Relaxed surfaces of InSb (P63mc)

Miller indices refer to the conventional cell with roughly a = 4.6 Å, c = 7.6 Å. A slab's termination, or an adsorbate's site, needn't be the most stable one. Unless it was free, the lattice is the bulk crystal's, which may come from another functional.

A (11-20) slab (8 In and 8 Sb atoms), relaxed in RPBE with the first 8 atoms held:
16
Lattice="7.793 0 0 0 8.2069 0 0 0 21.4474" pbc="T T F"
Sb 6.79 2.606 5.658
Sb 2.894 5.601 5.658
In 4.117 3.162 6.519
In 0.22 5.044 6.519
In 7.668 1.447 8.17
In 3.771 6.76 8.17
Sb 2.82 1.336 8.334
Sb 6.716 6.871 8.334
Sb 6.715 2.763 10.614
Sb 2.825 5.455 10.623
In 3.768 2.67 10.771
In 7.674 5.543 10.772
In 0.226 0.933 12.421
In 4.135 7.278 12.445
Sb 2.896 1.505 13.285
Sb 6.805 6.699 13.292
